Relaxed point defects in SnSr2O4 (Pbam)

Each is one defect in a periodic cell, named by the atoms that it adds and removes. Nearby atoms may have rearranged, and its site needn't be the most stable one. Unless it was free, the lattice is the bulk crystal's, which may come from another functional.

One O vacancy (O47Sn12Sr24, charge +1, atomic moments summing to 0.5 μB), loosely relaxed in r2SCAN:
83
Lattice="6.0881 -10.1005 0 6.0881 10.1005 0 6.0881 0 10.1145" pbc="T T T"
O 5.324 -8.235 0.013
O 9.932 -3.182 0.001
O 6.869 -1.864 0.007
Sn 6.089 0.005 0.008
O 2.242 3.176 0.017
O 6.897 8.261 0.011
Sr 6.492 -6.785 1.684
O 7.835 -4.536 1.684
Sr 5.675 -3.224 1.684
Sr 2.652 -1.886 1.683
Sr 8.707 -1.823 1.684
O 4.763 -0.474 1.684
O 10.931 -0.492 1.683
O 7.39 0.499 1.684
Sr 9.564 1.82 1.684
Sr 3.556 1.906 1.684
Sr 6.553 3.255 1.684
O 4.341 4.525 1.684
O 10.433 4.556 1.684
O 7.836 5.573 1.684
Sr 5.662 6.872 1.684
O 8.33 -6.924 3.351
Sn 9.132 -5.049 3.371
O 9.932 -3.182 3.366
O 6.869 -1.864 3.361
O 12.985 -1.84 3.355
Sn 6.089 0.005 3.36
O 5.318 1.881 3.369
O 11.413 1.866 3.354
O 8.354 3.184 3.369
Sn 9.135 5.048 3.376
O 9.924 6.912 3.374
Sn 12.108 -0.026 3.487
O 10.426 -5.558 5.048
O 7.833 -4.55 5.047
O 4.78 -0.494 5.038
O 7.393 0.501 5.038
Sr 9.552 -8.281 5.05
Sr 11.751 -3.253 5.063
Sr 5.659 -3.241 5.05
Sr 8.688 -1.842 5.054
O 10.843 -0.508 5.069
O 13.451 0.499 5.105
Sr 9.545 1.837 5.067
Sr 6.509 3.237 5.054
Sr 12.603 3.229 5.065
O 10.434 4.541 5.056
O 7.832 5.554 5.054
Sr 8.712 8.283 5.07
O 8.341 -6.916 6.738
Sn 9.132 -5.053 6.742
O 9.924 -3.191 6.738
O 6.857 -1.868 6.74
O 12.945 -1.869 6.742
Sn 6.089 0.003 6.681
O 5.29 1.86 6.734
O 11.378 1.86 6.748
O 8.341 3.184 6.744
Sn 9.131 5.048 6.742
O 9.923 6.909 6.744
Sn 12.177 0.003 6.801
Sr 12.603 -6.872 8.417
O 10.434 -5.559 8.427
O 7.832 -4.546 8.429
O 13.92 -4.55 8.436
Sr 11.748 -3.241 8.432
Sr 8.712 -1.817 8.411
Sr 14.775 -1.843 8.428
O 10.869 -0.494 8.445
O 16.93 -0.508 8.412
O 7.363 0.5 8.377
O 13.481 0.5 8.445
Sr 9.553 1.819 8.432
Sr 15.633 1.837 8.415
Sr 12.597 3.237 8.428
O 10.426 4.542 8.435
Sr 11.75 6.849 8.418
Sn 12.107 10.075 9.993
Sn 9.136 -5.053 10.107
O 9.925 -3.188 10.108
O 11.407 1.881 10.113
O 14.442 3.184 10.113
Sn 9.132 5.052 10.112

One Sr vacancy (O48Sn12Sr23, charge -1, atomic moments summing to 0.8 μB), loosely relaxed in r2SCAN:
83
Lattice="6.0881 -10.1005 0 6.0881 10.1005 0 6.0881 0 10.1145" pbc="T T T"
O 6.854 -1.872 0.015
Sn 6.069 0.003 0.015
Sn 3.072 5.078 0.005
Sn 6.106 10.06 0.016
O 7.959 -4.425 1.684
Sr 5.703 -3.382 1.684
Sr 2.647 -1.84 1.684
Sr 8.703 -1.76 1.684
O 4.774 -0.493 1.685
O 10.898 -0.54 1.684
O 1.324 0.358 1.684
O 7.39 0.522 1.684
Sr 3.286 1.891 1.683
Sr 9.754 1.996 1.686
Sr 6.508 3.157 1.684
O 4.391 4.582 1.684
O 10.327 4.568 1.684
O 7.817 5.559 1.684
Sr 5.665 6.861 1.684
O 8.457 -6.883 3.438
Sn 9.16 -5.023 3.362
O 9.936 -3.151 3.375
O 6.854 -1.872 3.353
O 12.972 -1.909 3.385
Sn 6.07 0.003 3.354
Sn 12.194 -0.04 3.353
O 5.275 1.86 3.384
O 8.317 3.197 3.402
Sn 9.103 5.057 3.397
O 9.932 6.906 3.372
O 11.32 1.75 3.466
Sr 12.589 3.243 4.85
O 7.84 -4.5 5.036
Sr 8.691 -1.821 5.047
O 13.495 0.474 5.042
Sr 9.564 -8.296 5.072
O 10.457 -5.509 5.08
Sr 5.654 -3.223 5.059
Sr 11.745 -3.222 5.07
O 4.787 -0.511 5.063
O 10.884 -0.549 5.082
O 7.38 0.491 5.065
Sr 9.517 1.818 5.078
Sr 6.493 3.237 5.107
O 10.411 4.556 5.067
O 7.817 5.569 5.073
Sr 8.707 8.283 5.055
O 8.309 -6.895 6.694
Sn 9.121 -5.043 6.725
O 9.906 -3.172 6.746
O 6.881 -1.866 6.737
O 12.968 -1.865 6.746
Sn 12.177 0.005 6.733
O 11.393 1.87 6.704
O 9.905 6.929 6.737
Sn 6.089 0.004 6.751
O 5.306 1.869 6.78
O 8.311 3.205 6.788
Sn 9.12 5.058 6.76
O 10.412 -5.546 8.417
O 7.816 -4.532 8.409
O 13.928 -4.499 8.448
Sr 11.742 -3.223 8.423
Sr 8.707 -1.819 8.428
Sr 14.778 -1.822 8.435
O 10.874 -0.51 8.421
O 7.408 0.474 8.442
O 13.467 0.49 8.419
Sr 9.564 1.806 8.414
Sr 15.604 1.818 8.402
Sr 12.582 3.237 8.378
O 10.457 4.592 8.403
Sr 11.745 6.879 8.413
O 10.883 9.551 8.401
Sr 12.591 -6.858 8.634
O 11.319 -8.351 10.017
O 8.457 3.218 10.044
O 9.932 -3.194 10.111
O 16.024 -3.151 10.108
O 11.363 1.86 10.1
O 14.406 3.196 10.082
Sn 15.19 5.057 10.085
O 12.972 8.191 10.098

One interstitial O atom (O49Sn12Sr24, charge -2), loosely relaxed in r2SCAN:
85
Lattice="6.0881 -10.1005 0 6.0881 10.1005 0 6.0881 0 10.1145" pbc="T T T"
O 7.418 0.506 1.644
Sr 6.5 -6.854 1.746
O 4.353 -5.527 1.675
O 7.817 -4.552 1.691
Sr 5.645 -3.21 1.682
Sr 8.677 -1.846 1.693
Sr 2.642 -1.726 1.684
O 4.887 -0.556 1.72
Sr 9.613 1.741 1.694
Sr 3.475 1.76 1.651
Sr 6.532 3.243 1.663
O 4.344 4.564 1.67
O 7.811 5.561 1.674
Sr 5.64 6.985 1.701
O 7.276 -9.47 2.016
O 10.598 -0.524 2.179
Sn 6.127 0.008 3.314
O 5.321 1.888 3.322
O 8.365 3.178 3.346
O 8.332 -6.9 3.377
Sn 9.134 -5.06 3.372
O 9.92 -3.216 3.395
O 6.899 -1.89 3.374
O 12.962 -1.847 3.427
Sn 9.129 5.052 3.364
O 9.917 6.913 3.369
Sn 12.062 0.008 3.5
O 11.337 1.944 3.477
O 4.771 -0.487 4.888
Sr 9.539 -8.28 5.009
Sr 5.673 -3.239 5.037
Sr 8.723 -1.791 5.041
O 7.37 0.518 4.97
Sr 6.51 3.231 5.008
O 7.821 5.538 5.038
O 10.436 -5.55 5.056
O 7.822 -4.562 5.073
Sr 11.763 -3.237 5.071
O 13.458 0.519 5.138
Sr 9.537 1.818 5.101
Sr 12.599 3.231 5.102
O 10.434 4.549 5.055
Sr 8.724 8.309 5.07
O 10.859 -0.488 5.22
Sn 5.975 0.007 6.609
O 5.251 1.944 6.633
Sn 9.13 -5.051 6.748
O 9.917 -3.188 6.74
O 12.986 -1.89 6.734
O 6.872 -1.849 6.681
O 8.332 3.2 6.733
Sn 9.133 5.042 6.74
O 9.92 6.884 6.715
O 8.365 -6.923 6.764
Sn 12.215 0.008 6.794
O 11.408 1.888 6.787
O 10.592 9.577 7.922
O 7.278 0.625 8.092
Sr 12.587 -6.855 8.365
O 10.442 -5.526 8.436
O 13.904 -4.553 8.422
Sr 11.733 -3.209 8.427
Sr 14.763 -1.849 8.416
Sr 8.728 -1.724 8.424
O 10.975 -0.555 8.39
Sr 15.702 1.742 8.415
Sr 12.621 3.243 8.446
O 10.432 4.564 8.441
O 13.899 5.561 8.436
Sr 11.727 6.984 8.408
O 13.506 0.505 8.466
Sr 9.562 1.759 8.459
O 11.531 -8.347 10.112
Sn 9.125 -5.04 10.112
O 9.892 -3.168 10.111
O 15.997 -3.184 10.112
O 12.946 -1.884 10.113
Sn 12.17 -0.009 10.112
O 8.818 0.112 10.113
Sn 6.795 0.267 10.112
O 11.436 1.878 10.112
O 8.29 3.193 10.112
O 14.485 3.173 10.112
Sn 9.128 5.044 10.113
O 12.814 8.365 10.112

One interstitial O atom (O49Sn12Sr24, charge -1, atomic moments summing to 0.9 μB), loosely relaxed in r2SCAN:
85
Lattice="6.0881 -10.1005 0 6.0881 10.1005 0 6.0881 0 10.1145" pbc="T T T"
O 2.378 0.207 0.006
Sr 3.459 1.81 1.65
Sr 6.525 -6.869 1.72
O 4.355 -5.548 1.679
O 7.831 -4.525 1.696
Sr 5.661 -3.208 1.681
Sr 2.614 -1.756 1.665
Sr 8.73 -1.797 1.685
O 4.85 -0.529 1.701
O 10.903 -0.478 1.71
O 7.424 0.51 1.67
Sr 9.599 1.815 1.679
Sr 6.523 3.23 1.678
O 4.354 4.572 1.684
O 7.827 5.542 1.678
Sr 5.661 6.886 1.695
O 7.362 -9.505 1.972
Sn 6.104 0.005 3.34
O 5.301 1.871 3.347
O 8.34 -6.886 3.38
Sn 9.134 -5.034 3.368
O 9.917 -3.168 3.385
O 6.893 -1.87 3.366
O 12.94 -1.875 3.397
Sn 12.124 -0.004 3.438
O 11.339 1.885 3.429
O 8.353 3.184 3.365
Sn 9.134 5.054 3.36
O 9.915 6.921 3.355
Sr 9.534 -8.281 5.017
Sr 5.658 -3.233 5.038
O 4.764 -0.507 5.013
O 7.37 0.506 4.991
Sr 6.502 3.232 5.037
O 7.833 5.56 5.042
Sr 8.691 8.28 5.038
O 10.437 -5.534 5.055
O 7.832 -4.54 5.068
Sr 11.747 -3.234 5.072
Sr 8.69 -1.821 5.072
O 10.851 -0.507 5.095
O 13.458 0.506 5.118
Sr 9.534 1.82 5.092
Sr 12.59 3.232 5.072
O 10.437 4.566 5.056
O 8.352 -6.916 6.743
O 6.852 -1.875 6.712
O 12.979 -1.87 6.743
Sn 6.035 -0.003 6.672
O 5.249 1.886 6.678
O 8.34 3.213 6.73
Sn 9.134 5.066 6.743
O 9.916 6.932 6.724
Sn 9.132 -5.047 6.75
O 9.915 -3.179 6.755
Sn 12.191 0.005 6.769
O 11.387 1.87 6.762
O 7.359 0.593 8.135
Sr 12.612 -6.87 8.389
O 10.443 -5.548 8.43
O 7.826 -4.558 8.433
O 13.918 -4.526 8.415
Sr 11.749 -3.208 8.429
Sr 8.701 -1.755 8.446
Sr 14.817 -1.798 8.423
O 10.936 -0.528 8.41
O 13.51 0.51 8.438
Sr 15.687 1.815 8.428
Sr 12.609 3.229 8.431
O 10.441 4.572 8.426
Sr 11.748 6.887 8.413
O 10.899 9.622 8.399
Sr 9.544 1.808 8.462
O 11.489 -8.247 10.112
Sn 9.134 -5.042 10.112
Sn 15.221 -5.024 10.112
O 9.912 -3.173 10.112
O 16.002 -3.166 10.112
O 12.987 -1.864 10.112
Sn 6.273 0.037 10.108
Sn 12.19 0 10.112
O 11.424 1.871 10.112
O 8.32 3.24 10.112
O 14.461 3.181 10.111
O 12.895 8.191 10.111

One interstitial Sn atom (O48Sn13Sr24, charge +4), loosely relaxed in r2SCAN:
85
Lattice="6.0881 -10.1005 0 6.0881 10.1005 0 6.0881 0 10.1145" pbc="T T T"
Sn 3.057 -5.035 -0.001
Sn 9.188 -4.945 -0.001
Sn 1.189 0.8 -0.001
O 1.988 2.72 -0.001
O 8.435 3.17 -0.001
O 7.882 -4.53 1.552
O 4.341 4.585 1.555
O 4.364 -5.52 1.669
Sr 5.606 -3.202 1.665
Sr 2.667 -1.802 1.74
O 4.792 -0.458 1.676
O 7.41 0.493 1.676
Sr 9.539 1.832 1.741
Sr 6.601 3.239 1.664
O 7.843 5.557 1.672
Sr 6.49 -6.716 1.802
Sr 8.521 -1.906 1.783
Sr 3.666 1.951 1.767
Sr 5.733 6.769 1.813
O 10.627 -0.579 1.922
O 1.566 0.571 1.929
Sn 6.101 0.019 3.336
O 11.439 1.856 3.34
O 8.361 -6.851 3.352
Sn 9.154 -5.031 3.45
O 9.939 -3.209 3.355
O 6.816 -1.876 3.402
O 12.95 -1.826 3.355
O 5.384 1.915 3.396
O 8.385 3.204 3.376
Sn 9.146 5.069 3.366
O 9.911 6.932 3.376
Sn 12.2 0.017 3.532
Sr 9.578 -8.269 5.047
Sr 5.665 -3.222 5.026
Sr 8.723 -1.79 5.046
O 4.787 -0.464 5.006
O 7.421 0.509 5.001
Sr 6.546 3.253 5.034
O 10.46 4.557 5.046
O 10.46 -5.543 5.067
O 7.839 -4.523 5.063
Sr 11.755 -3.222 5.084
O 10.876 -0.464 5.105
O 13.509 0.508 5.112
Sr 9.578 1.831 5.067
Sr 12.633 3.253 5.08
O 7.839 5.577 5.05
Sr 8.724 8.309 5.066
Sn 6.111 0.017 6.579
O 8.385 -6.896 6.735
Sn 9.147 -5.032 6.747
O 9.912 -3.168 6.736
O 12.904 -1.874 6.71
O 11.471 1.916 6.716
Sn 9.153 5.068 6.663
O 6.861 -1.827 6.757
Sn 12.187 0.021 6.777
O 5.351 1.857 6.772
O 8.361 3.249 6.761
O 9.938 6.891 6.757
O 16.716 -0.578 8.187
O 7.654 0.57 8.184
Sr 12.579 -6.717 8.31
Sr 14.609 -1.906 8.329
Sr 9.754 1.949 8.345
Sr 11.82 6.765 8.298
O 10.452 -5.52 8.443
O 7.843 -4.544 8.441
Sr 11.693 -3.201 8.447
Sr 8.755 -1.803 8.37
O 10.879 -0.459 8.435
O 13.499 0.493 8.436
Sr 15.627 1.834 8.371
Sr 12.689 3.237 8.448
O 13.97 -4.53 8.561
O 10.43 4.584 8.557
O 11.441 -8.744 10.112
O 9.861 -3.14 10.113
O 16.254 -2.783 10.113
O 12.932 -1.87 10.113
Sn 17.083 -0.791 10.112
Sn 12.187 0.016 10.112
O 11.45 1.904 10.113
O 12.909 8.728 10.113

One interstitial Sn atom (O48Sn13Sr24, charge +2), loosely relaxed in r2SCAN:
85
Lattice="6.0881 -10.1005 0 6.0881 10.1005 0 6.0881 0 10.1145" pbc="T T T"
O 10.199 -2.627 0.003
O 6.831 -1.876 0
Sn 11.092 -0.703 0
Sn 3.003 4.973 0
O 7.88 -4.497 1.601
O 4.348 4.608 1.58
O 4.373 -5.557 1.67
Sr 5.624 -3.234 1.668
O 4.814 -0.473 1.696
O 7.415 0.504 1.657
Sr 6.583 3.236 1.664
O 7.845 5.542 1.67
Sr 6.499 -6.877 1.772
Sr 8.557 -1.887 1.752
Sr 2.66 -1.785 1.755
Sr 9.553 1.843 1.75
Sr 3.624 1.92 1.754
Sr 5.714 6.78 1.785
O 10.635 -0.499 1.93
O 7.544 -9.487 2.169
Sn 6.102 0.014 3.321
O 8.34 -6.833 3.354
Sn 9.13 -5.01 3.414
O 9.93 -3.184 3.365
O 6.827 -1.89 3.382
O 12.922 -1.859 3.381
O 5.366 1.915 3.372
O 11.356 1.885 3.427
O 8.368 3.196 3.381
Sn 9.142 5.057 3.375
O 9.911 6.919 3.365
Sn 12.194 0.035 3.538
O 7.403 0.498 4.928
Sr 9.537 -8.287 5.006
O 10.441 -5.529 5.048
Sr 5.655 -3.213 5.029
Sr 8.703 -1.794 5.05
O 4.78 -0.476 4.987
Sr 6.512 3.266 5.031
O 7.831 5.585 5.044
O 7.831 -4.516 5.068
Sr 11.744 -3.213 5.083
O 10.868 -0.477 5.127
Sr 9.536 1.813 5.108
Sr 12.599 3.266 5.08
O 10.441 4.573 5.063
Sr 8.703 8.307 5.061
O 13.49 0.497 5.181
Sn 6.111 0.035 6.571
O 8.369 -6.905 6.732
Sn 9.142 -5.044 6.737
O 9.912 -3.182 6.747
O 6.835 -1.858 6.729
O 12.917 -1.89 6.73
O 5.27 1.883 6.687
O 11.456 1.915 6.739
Sn 9.131 5.094 6.698
O 9.93 6.918 6.747
Sn 12.191 0.013 6.79
O 8.34 3.27 6.758
O 7.549 0.614 7.938
O 16.722 -0.503 8.185
Sr 12.587 -6.872 8.34
Sr 11.8 6.789 8.328
O 10.461 -5.556 8.442
O 7.844 -4.557 8.441
Sr 11.713 -3.234 8.444
Sr 14.648 -1.887 8.362
Sr 8.75 -1.784 8.356
O 10.904 -0.474 8.417
Sr 15.643 1.84 8.363
Sr 9.715 1.925 8.358
Sr 12.673 3.237 8.447
O 13.968 -4.496 8.513
O 13.503 0.503 8.455
O 10.436 4.61 8.534
O 11.723 -8.767 10.11
Sn 9.149 -5.037 10.113
O 9.871 -3.149 10.113
Sn 12.175 0.013 10.113
Sn 7.635 0.579 10.111
O 11.452 1.908 10.113
O 8.234 3.104 10.113
O 14.524 3.166 10.113
O 12.899 8.555 10.112

One interstitial Sn atom (O48Sn13Sr24, charge +3, atomic moments summing to 0.7 μB), loosely relaxed in r2SCAN:
85
Lattice="6.0881 -10.1005 0 6.0881 10.1005 0 6.0881 0 10.1145" pbc="T T T"
Sn 3.055 -5.034 -0.001
Sn 9.224 -4.883 -0.001
O 10.11 -2.94 -0.001
O 7.878 -4.544 1.562
O 4.341 4.571 1.579
O 4.362 -5.517 1.67
Sr 5.616 -3.202 1.665
Sr 2.657 -1.81 1.742
O 4.788 -0.464 1.669
O 7.397 0.501 1.688
Sr 9.54 1.82 1.745
Sr 6.589 3.253 1.666
O 7.838 5.573 1.671
Sr 6.498 -6.736 1.787
Sr 8.55 -1.879 1.771
Sr 3.654 1.938 1.756
Sr 5.726 6.84 1.798
O 1.569 0.539 1.931
O 10.716 -0.594 2.059
Sn 6.099 0.021 3.332
O 8.366 -6.864 3.355
Sn 9.16 -5.04 3.428
O 9.946 -3.216 3.355
O 6.825 -1.877 3.387
O 12.992 -1.844 3.397
O 5.378 1.92 3.391
O 11.45 1.87 3.356
O 8.383 3.207 3.37
Sn 9.146 5.071 3.371
O 9.917 6.933 3.377
Sn 12.192 0.002 3.524
Sr 9.584 -8.272 5.05
Sr 5.679 -3.229 5.027
Sr 8.74 -1.785 5.026
O 4.798 -0.464 4.975
O 7.42 0.509 4.997
Sr 6.549 3.249 5.036
O 10.46 4.554 5.045
O 10.46 -5.547 5.067
O 7.847 -4.53 5.054
Sr 11.767 -3.229 5.084
O 10.886 -0.464 5.137
O 13.507 0.509 5.115
Sr 9.584 1.828 5.063
Sr 12.637 3.249 5.076
O 7.847 5.57 5.059
Sr 8.74 8.316 5.086
Sn 6.103 0.003 6.587
O 8.383 -6.893 6.742
Sn 9.146 -5.03 6.741
O 9.917 -3.167 6.735
O 12.913 -1.877 6.725
O 6.903 -1.843 6.715
O 11.466 1.92 6.721
Sn 9.16 5.061 6.684
Sn 12.187 0.021 6.78
O 5.362 1.871 6.756
O 8.366 3.237 6.757
O 9.946 6.885 6.757
O 10.716 9.507 8.052
O 7.657 0.539 8.181
Sr 12.586 -6.735 8.325
Sr 14.638 -1.879 8.341
Sr 11.814 6.841 8.313
O 10.45 -5.517 8.443
O 7.838 -4.528 8.442
Sr 11.704 -3.202 8.447
Sr 8.745 -1.81 8.37
O 10.876 -0.464 8.444
O 13.486 0.501 8.424
Sr 15.628 1.821 8.367
Sr 9.743 1.938 8.356
Sr 12.677 3.253 8.446
O 10.429 4.571 8.533
O 13.967 -4.543 8.55
O 11.456 -8.635 10.113
O 9.86 -3.139 10.113
O 12.931 -1.871 10.113
Sn 16.885 -0.662 10.113
Sn 12.193 0.018 10.113
Sn 7.236 0.756 10.113
O 11.457 1.907 10.113
O 8.076 2.656 10.113
O 14.516 3.175 10.113
O 12.748 8.762 10.113

One interstitial Sn atom (O48Sn13Sr24, charge +1, atomic moments summing to 0.7 μB), loosely relaxed in r2SCAN:
85
Lattice="6.0881 -10.1005 0 6.0881 10.1005 0 6.0881 0 10.1145" pbc="T T T"
O 5.651 -8.689 -0.001
Sn 3.058 -5.034 -0.001
Sn 9.146 -5.015 -0.001
O 4.357 4.583 1.645
O 4.368 -5.549 1.668
O 7.859 -4.508 1.65
Sr 5.629 -3.229 1.667
Sr 8.58 -1.894 1.735
O 4.811 -0.478 1.684
O 7.408 0.506 1.665
Sr 3.609 1.937 1.731
Sr 6.57 3.255 1.668
O 7.84 5.564 1.669
Sr 6.524 -6.848 1.763
Sr 2.652 -1.786 1.76
Sr 9.552 1.832 1.758
Sr 5.693 6.84 1.773
O 10.71 -0.571 2.067
O 7.558 -9.496 2.176
Sn 6.103 0.017 3.311
O 8.343 -6.85 3.376
Sn 9.141 -5.022 3.398
O 9.94 -3.191 3.38
O 6.84 -1.886 3.367
O 12.965 -1.869 3.417
O 5.359 1.917 3.362
O 11.372 1.891 3.424
O 8.369 3.2 3.369
Sn 9.142 5.064 3.381
O 9.918 6.926 3.365
Sn 12.199 0.024 3.541
O 7.406 0.505 4.922
Sr 9.549 -8.286 5.008
Sr 5.674 -3.224 5.024
Sr 8.724 -1.786 5.029
O 4.794 -0.473 4.954
Sr 6.515 3.258 5.028
O 10.445 4.567 5.049
O 7.839 5.573 5.042
O 10.445 -5.533 5.063
O 7.839 -4.527 5.07
Sr 11.763 -3.224 5.088
Sr 9.549 1.815 5.105
Sr 12.603 3.259 5.084
Sr 8.724 8.315 5.083
O 10.882 -0.473 5.157
O 13.494 0.505 5.19
Sn 6.111 0.024 6.571
O 8.369 -6.9 6.743
Sn 9.142 -5.036 6.731
O 9.918 -3.174 6.748
O 6.877 -1.869 6.694
O 12.928 -1.886 6.745
O 5.284 1.892 6.689
O 8.343 3.251 6.736
Sn 9.141 5.079 6.714
O 9.939 6.91 6.732
Sn 12.19 0.017 6.801
O 11.447 1.917 6.75
O 7.557 0.604 7.937
O 10.71 9.53 8.045
Sr 11.781 6.84 8.339
Sr 12.612 -6.847 8.35
O 10.456 -5.548 8.444
O 7.84 -4.536 8.444
Sr 11.717 -3.229 8.445
Sr 14.668 -1.894 8.377
Sr 8.74 -1.785 8.351
O 10.899 -0.478 8.428
O 13.497 0.506 8.447
Sr 15.64 1.832 8.354
Sr 9.697 1.937 8.381
Sr 12.658 3.255 8.444
O 13.947 -4.508 8.462
O 10.444 4.583 8.468
O 9.861 -3.141 10.113
O 16.124 -3.048 10.113
O 12.918 -1.876 10.113
Sn 17.002 -0.553 10.113
Sn 12.181 0.015 10.113
Sn 7.584 0.537 10.113
O 11.463 1.911 10.113
O 8.28 3.184 10.113
O 14.522 3.17 10.113
O 12.728 8.625 10.113

O in place of one Sr atom (O49Sn12Sr23, charge +2, atomic moments summing to 1.7 μB), loosely relaxed in r2SCAN:
84
Lattice="6.0881 -10.1005 0 6.0881 10.1005 0 6.0881 0 10.1145" pbc="T T T"
O 3.895 -3.315 0.016
Sn 6.057 -0.007 0.012
O 8.349 3.18 0.002
Sn 6.173 9.988 0.048
O 5.275 -8.046 0.132
Sn 9.155 -4.975 0.054
O 5.771 -7.061 1.135
O 4.929 -5.98 1.203
O 10.912 -0.475 1.625
O 7.953 -4.415 1.685
Sr 5.776 -3.33 1.678
Sr 2.697 -1.89 1.68
Sr 8.726 -1.796 1.685
O 4.776 -0.523 1.691
O 1.322 0.377 1.662
O 7.367 0.513 1.698
Sr 9.486 1.747 1.741
Sr 3.339 1.844 1.686
Sr 6.471 3.177 1.679
O 4.398 4.582 1.68
O 8.02 5.479 1.692
Sr 5.708 6.806 1.687
Sn 9.153 -4.981 3.319
Sn 12.229 -0.052 3.341
O 9.984 6.798 3.345
O 8.451 -6.874 3.408
O 9.96 -3.123 3.367
O 6.855 -1.862 3.378
O 13 -1.922 3.355
Sn 6.054 -0.008 3.368
O 11.292 1.748 3.4
O 5.273 1.854 3.379
O 8.364 3.204 3.377
Sn 8.974 5.096 3.58
Sr 12.578 3.261 4.85
O 10.419 -5.531 5.013
O 7.827 -4.501 4.999
Sr 8.681 -1.788 5.048
O 10.893 -0.499 5.023
O 13.482 0.5 4.991
Sr 9.555 -8.311 5.065
Sr 5.665 -3.213 5.087
Sr 11.713 -3.187 5.071
O 4.78 -0.498 5.11
O 7.369 0.532 5.085
Sr 9.511 1.844 5.11
Sr 6.464 3.219 5.09
O 10.351 4.544 5.109
O 7.742 5.584 5.137
Sr 8.711 8.3 5.061
Sn 9.093 -5.051 6.641
O 8.281 -6.907 6.666
O 9.876 -3.181 6.735
O 12.979 -1.824 6.732
Sn 12.188 0.033 6.729
O 11.381 1.881 6.692
O 6.861 -1.809 6.793
Sn 6.093 0.053 6.773
O 5.307 1.906 6.807
O 8.3 3.214 6.794
Sn 9.108 5.068 6.836
O 9.891 6.933 6.755
O 10.35 -5.585 8.327
Sr 11.76 -3.208 8.4
Sr 8.726 -1.821 8.428
O 10.874 -0.509 8.406
O 13.459 0.54 8.42
Sr 9.559 1.783 8.427
Sr 15.597 1.878 8.388
Sr 12.557 3.211 8.371
O 13.85 5.552 8.358
Sr 11.737 6.865 8.421
Sr 12.625 -6.749 8.536
O 13.925 -4.495 8.479
Sr 14.798 -1.758 8.451
O 7.369 0.538 8.543
O 10.416 4.564 8.462
O 16.971 -0.352 8.581
Sn 9.027 -5.05 9.913
O 16.057 -3.126 10.11
O 12.955 -1.861 10.113
O 11.354 1.855 10.109
O 8.444 3.23 10.068
O 13.027 8.12 10.111

O in place of one Sr atom (O49Sn12Sr23, charge -2), loosely relaxed in r2SCAN:
84
Lattice="6.0881 -10.1005 0 6.0881 10.1005 0 6.0881 0 10.1145" pbc="T T T"
O 6.876 -1.877 0.007
Sn 6.085 -0.011 0.013
Sn 3.102 5.084 0.035
Sn 6.117 10.021 0.011
O 8.067 -4.339 1.682
Sr 5.761 -3.415 1.684
Sr 2.678 -1.86 1.683
Sr 8.736 -1.797 1.682
O 10.931 -0.6 1.681
O 4.786 -0.497 1.682
O 1.344 0.329 1.685
O 7.406 0.513 1.683
Sr 3.305 1.88 1.68
Sr 9.826 2.01 1.684
Sr 6.537 3.134 1.682
O 10.208 4.512 1.706
O 4.459 4.575 1.681
O 7.841 5.527 1.678
Sr 5.694 6.846 1.681
O 5.604 -5.83 1.779
Sn 9.193 -5.016 3.328
O 8.516 -6.884 3.421
O 9.994 -3.149 3.395
O 6.873 -1.878 3.358
O 13.014 -1.949 3.391
Sn 12.204 -0.092 3.357
Sn 6.083 -0.01 3.352
O 5.293 1.847 3.388
O 8.312 3.191 3.429
O 9.931 6.876 3.382
O 11.286 1.656 3.489
Sn 9.035 5.07 3.475
Sr 12.565 3.273 4.662
O 7.86 -4.494 5.007
Sr 5.667 -3.24 5.047
Sr 8.71 -1.84 5.04
O 13.513 0.447 5.037
Sr 9.56 -8.298 5.06
O 10.483 -5.506 5.083
Sr 11.748 -3.22 5.089
O 10.907 -0.615 5.113
O 4.794 -0.526 5.055
O 7.386 0.482 5.072
Sr 9.518 1.792 5.097
Sr 6.486 3.218 5.143
O 10.382 4.543 5.079
O 7.792 5.562 5.114
Sr 8.719 8.284 5.07
O 8.301 -6.901 6.66
Sn 9.124 -5.058 6.677
O 6.903 -1.876 6.718
Sn 12.184 -0.011 6.728
O 11.394 1.852 6.687
O 9.908 6.911 6.724
O 9.908 -3.19 6.76
O 12.991 -1.876 6.765
Sn 6.093 -0.011 6.753
O 5.306 1.854 6.79
O 8.297 3.199 6.82
Sn 9.123 5.042 6.803
Sr 12.578 3.219 8.329
O 10.391 -5.559 8.407
O 7.796 -4.539 8.37
Sr 11.758 -3.238 8.433
Sr 8.721 -1.816 8.411
Sr 14.8 -1.838 8.441
O 10.882 -0.525 8.428
O 7.426 0.454 8.442
O 13.478 0.486 8.409
Sr 9.569 1.804 8.42
Sr 15.615 1.797 8.393
O 10.482 4.591 8.396
Sr 11.75 6.88 8.391
O 10.907 9.493 8.372
O 13.945 -4.498 8.47
Sr 12.58 -6.849 8.774
O 11.298 -8.424 10
Sn 15.128 5.07 10.009
O 9.937 -3.228 10.103
O 16.082 -3.151 10.083
O 11.386 1.848 10.09
O 8.511 3.217 10.054
O 14.407 3.193 10.056
O 13.014 8.161 10.088
